Relaxed structures: P-3m1 HfSe2(0001) on Cmcm Ta3N5(001)

6 cells of HfSe2(0001) on 4 of Ta3N5(001), with [11-20] along [100]; the film is strained by +5.0% and +3.2% in the plane and −2.8% along its normal. The learned potential PET-MAD placed the film on the substrate, for up to three pairs of terminations. DFT then relaxed up to 6 Å on each side of the interface, with the rest of the substrate held and the rest of the film rigid, and the same atoms of each slab alone.

The strained slab of P-3m1 HfSe2(0001) alone (24 Hf and 48 Se atoms), relaxed in r2SCAN+rVV10:
72
Lattice="3.874 0 0 0 20.4808 0 0 0 34.56" pbc="T T F"
Se 2.913 1.983 6.708
Se 0.976 5.397 6.709
Se 2.913 8.809 6.709
Se 0.976 12.223 6.709
Se 2.913 15.636 6.709
Se 0.976 19.05 6.708
Hf 0.976 0.839 8.199
Hf 2.913 4.253 8.199
Hf 0.975 7.666 8.2
Hf 2.913 11.079 8.2
Hf 0.976 14.493 8.2
Hf 2.912 17.906 8.199
Se 0.976 3.111 9.69
Se 2.913 6.525 9.691
Se 0.976 9.938 9.691
Se 2.913 13.351 9.691
Se 0.976 16.765 9.69
Se 2.913 20.179 9.689
Se 2.909 1.962 12.786
Se 0.972 5.376 12.786
Se 2.909 8.789 12.786
Se 0.972 12.202 12.786
Se 2.909 15.616 12.786
Se 0.972 19.029 12.786
Hf 0.973 0.822 14.271
Hf 2.91 4.236 14.271
Hf 0.973 7.649 14.271
Hf 2.91 11.063 14.271
Hf 0.973 14.476 14.271
Hf 2.91 17.89 14.271
Se 0.973 3.091 15.752
Se 2.91 6.504 15.752
Se 0.973 9.918 15.752
Se 2.91 13.331 15.752
Se 0.973 16.745 15.752
Se 2.91 20.158 15.752
Se 2.909 1.962 18.806
Se 0.972 5.376 18.806
Se 2.909 8.789 18.806
Se 0.972 12.202 18.806
Se 2.909 15.616 18.806
Se 0.972 19.029 18.806
Hf 0.973 0.822 20.291
Hf 2.91 4.236 20.291
Hf 0.973 7.649 20.291
Hf 2.91 11.063 20.291
Hf 0.973 14.476 20.291
Hf 2.91 17.89 20.291
Se 0.973 3.091 21.772
Se 2.91 6.504 21.772
Se 0.973 9.918 21.772
Se 2.91 13.331 21.772
Se 0.973 16.745 21.772
Se 2.91 20.158 21.772
Se 2.901 1.946 24.87
Se 0.964 5.36 24.87
Se 2.901 8.773 24.87
Se 0.964 12.187 24.87
Se 2.901 15.6 24.87
Se 0.964 19.014 24.87
Hf 0.962 0.798 26.351
Hf 2.899 4.211 26.351
Hf 0.962 7.625 26.351
Hf 2.899 11.038 26.351
Hf 0.962 14.452 26.351
Hf 2.899 17.865 26.351
Se 0.966 3.069 27.829
Se 2.903 6.483 27.829
Se 0.966 9.896 27.829
Se 2.903 13.31 27.829
Se 0.966 16.723 27.829
Se 2.903 20.137 27.829
